Relaxed structures from a DFT study of CH3NC(CH3)NCH adsorbed on Ru(0001)

They can include metastable forms and reference structures, such as a clean host or a free molecule. Learned potentials proposed many of the starting structures, and made any amorphous part.

A slab (C4H7N2Ru64), relaxed in rev-vdW-DF2 with the first 32 atoms held:
77
Lattice="10.8425 0 0 -5.4212 9.3898 0 0 0 25" pbc="T T F"
Ru 0 1.565 6
Ru 2.711 1.565 6
Ru 5.421 1.565 6
Ru 8.132 1.565 6
Ru -1.355 3.912 6
Ru 1.355 3.912 6
Ru 4.066 3.912 6
Ru 6.777 3.912 6
Ru -2.711 6.26 6
Ru 0 6.26 6
Ru 2.711 6.26 6
Ru 5.421 6.26 6
Ru -4.066 8.607 6
Ru -1.355 8.607 6
Ru 1.355 8.607 6
Ru 4.066 8.607 6
Ru 1.355 0.783 8.138
Ru 4.066 0.783 8.138
Ru 6.777 0.783 8.138
Ru 9.487 0.783 8.138
Ru 0 3.13 8.138
Ru 2.711 3.13 8.138
Ru 5.421 3.13 8.138
Ru 8.132 3.13 8.138
Ru -1.355 5.477 8.138
Ru 1.355 5.477 8.138
Ru 4.066 5.477 8.138
Ru 6.777 5.477 8.138
Ru -2.711 7.825 8.138
Ru 0 7.825 8.138
Ru 2.711 7.825 8.138
Ru 5.421 7.825 8.138
Ru 8.138 1.542 10.233
Ru 0.004 1.561 10.27
Ru 2.715 1.559 10.259
Ru 5.434 1.562 10.277
Ru -1.344 3.903 10.262
Ru 1.359 3.91 10.269
Ru 4.079 3.907 10.273
Ru 6.788 3.903 10.266
Ru 2.717 6.25 10.274
Ru -2.703 6.262 10.254
Ru 0.013 6.262 10.263
Ru 5.425 6.253 10.266
Ru -4.06 8.601 10.266
Ru -1.346 8.606 10.264
Ru 1.36 8.599 10.271
Ru 4.077 8.599 10.276
Ru 1.336 0.802 12.319
Ru 4.084 0.806 12.317
Ru 6.774 0.766 12.325
Ru 9.485 0.79 12.325
Ru 0.021 3.115 12.331
Ru 2.707 3.127 12.331
Ru 5.384 3.104 12.34
Ru 1.356 5.473 12.329
Ru 4.054 5.474 12.333
Ru 0.03 7.842 12.326
Ru 2.718 7.82 12.333
Ru 5.404 7.827 12.327
Ru 8.149 3.111 12.392
Ru -1.356 5.475 12.351
Ru 6.767 5.481 12.402
Ru -2.696 7.858 12.41
C 7.558 4.178 14.019
N -2.671 5.415 14.028
N -2.683 7.641 14.518
H 2.908 0.303 14.876
H 6.958 3.891 14.895
C -2.765 6.424 14.982
C -2.715 8.774 15.441
H -3.708 8.87 15.91
H -1.946 8.673 16.224
C -2.955 6.024 16.409
H -2.372 5.12 16.629
H 6.824 5.789 16.586
H -2.664 6.82 17.102

A slab (C4H7N2Ru64), relaxed in rev-vdW-DF2 with the first 32 atoms held:
77
Lattice="10.8425 0 0 -5.4212 9.3898 0 0 0 25" pbc="T T F"
Ru 0 1.565 6
Ru 2.711 1.565 6
Ru 5.421 1.565 6
Ru 8.132 1.565 6
Ru -1.355 3.912 6
Ru 1.355 3.912 6
Ru 4.066 3.912 6
Ru 6.777 3.912 6
Ru -2.711 6.26 6
Ru 0 6.26 6
Ru 2.711 6.26 6
Ru 5.421 6.26 6
Ru -4.066 8.607 6
Ru -1.355 8.607 6
Ru 1.355 8.607 6
Ru 4.066 8.607 6
Ru 1.355 0.783 8.138
Ru 4.066 0.783 8.138
Ru 6.777 0.783 8.138
Ru 9.487 0.783 8.138
Ru 0 3.13 8.138
Ru 2.711 3.13 8.138
Ru 5.421 3.13 8.138
Ru 8.132 3.13 8.138
Ru -1.355 5.477 8.138
Ru 1.355 5.477 8.138
Ru 4.066 5.477 8.138
Ru 6.777 5.477 8.138
Ru -2.711 7.825 8.138
Ru 0 7.825 8.138
Ru 2.711 7.825 8.138
Ru 5.421 7.825 8.138
Ru 1.368 3.9 10.236
Ru 0.01 1.566 10.281
Ru 2.716 1.569 10.277
Ru 5.426 1.56 10.271
Ru 8.138 1.562 10.271
Ru -1.355 3.909 10.268
Ru 4.069 3.912 10.261
Ru 6.786 3.906 10.269
Ru -2.704 6.258 10.275
Ru 0.012 6.256 10.278
Ru 2.715 6.257 10.27
Ru 5.432 6.261 10.273
Ru -4.063 8.599 10.266
Ru -1.349 8.602 10.267
Ru 1.359 8.601 10.266
Ru 4.07 8.604 10.271
Ru 4.09 0.792 12.326
Ru 6.774 0.773 12.332
Ru 9.457 0.761 12.324
Ru 5.414 3.129 12.335
Ru 8.115 3.129 12.33
Ru -1.387 5.5 12.327
Ru 4.113 5.501 12.323
Ru 6.78 5.469 12.327
Ru -2.695 7.809 12.32
Ru -0.002 7.825 12.335
Ru 2.713 7.823 12.331
Ru 5.403 7.806 12.321
Ru 1.355 0.764 12.396
Ru -0.063 3.105 12.381
Ru 2.801 3.097 12.399
Ru 1.345 5.51 12.372
C 1.449 3.824 13.716
H 1.548 4.973 14.117
N 1.249 0.93 14.492
N 0.503 3.181 14.483
H -3.036 8.587 14.804
C 0.725 1.964 15.103
H -4.735 8.448 15.316
C -3.866 9.127 15.287
H -3.558 9.383 16.312
C 0.286 1.927 16.542
H -0.422 2.745 16.711
H -0.181 0.971 16.811
H 1.151 2.084 17.209

A slab (C4H7N2Ru64), relaxed in rev-vdW-DF2 with the first 32 atoms held:
77
Lattice="10.8425 0 0 -5.4212 9.3898 0 0 0 25" pbc="T T F"
Ru 0 1.565 6
Ru 2.711 1.565 6
Ru 5.421 1.565 6
Ru 8.132 1.565 6
Ru -1.355 3.912 6
Ru 1.355 3.912 6
Ru 4.066 3.912 6
Ru 6.777 3.912 6
Ru -2.711 6.26 6
Ru 0 6.26 6
Ru 2.711 6.26 6
Ru 5.421 6.26 6
Ru -4.066 8.607 6
Ru -1.355 8.607 6
Ru 1.355 8.607 6
Ru 4.066 8.607 6
Ru 1.355 0.783 8.138
Ru 4.066 0.783 8.138
Ru 6.777 0.783 8.138
Ru 9.487 0.783 8.138
Ru 0 3.13 8.138
Ru 2.711 3.13 8.138
Ru 5.421 3.13 8.138
Ru 8.132 3.13 8.138
Ru -1.355 5.477 8.138
Ru 1.355 5.477 8.138
Ru 4.066 5.477 8.138
Ru 6.777 5.477 8.138
Ru -2.711 7.825 8.138
Ru 0 7.825 8.138
Ru 2.711 7.825 8.138
Ru 5.421 7.825 8.138
Ru 8.136 1.54 10.241
Ru 5.428 1.561 10.244
Ru 0.017 1.552 10.274
Ru 2.721 1.563 10.272
Ru -1.358 3.913 10.254
Ru 1.377 3.913 10.257
Ru 4.071 3.914 10.269
Ru 6.769 3.924 10.253
Ru -2.69 6.26 10.272
Ru -0.007 6.254 10.282
Ru 2.729 6.26 10.276
Ru 5.429 6.263 10.276
Ru -4.057 8.607 10.275
Ru -1.348 8.605 10.266
Ru 1.364 8.605 10.271
Ru 4.071 8.612 10.271
Ru 1.389 0.768 12.336
Ru 4.089 0.783 12.332
Ru 2.736 3.122 12.323
Ru 5.405 3.14 12.319
Ru 0.046 3.17 12.329
Ru 8.095 3.164 12.345
Ru 1.405 5.507 12.309
Ru 4.095 5.47 12.335
Ru 6.765 5.497 12.32
Ru -2.699 7.822 12.334
Ru -0.006 7.831 12.335
Ru 2.724 7.791 12.333
Ru 5.429 7.843 12.333
Ru 6.739 0.742 12.416
Ru -1.313 5.429 12.421
Ru 9.53 0.779 12.465
C 7.927 0.921 14.041
N 8.787 2.001 13.95
N -0.799 4.047 14.066
C 8.832 3.345 14.362
H 0.892 5.011 14.87
H 7.895 0.386 15.002
C -0.01 4.49 15.229
H 7.001 3.248 15.466
C 7.976 3.75 15.529
H 7.811 4.836 15.513
H 0.307 3.62 15.831
H -0.583 5.189 15.86
H 8.454 3.476 16.486
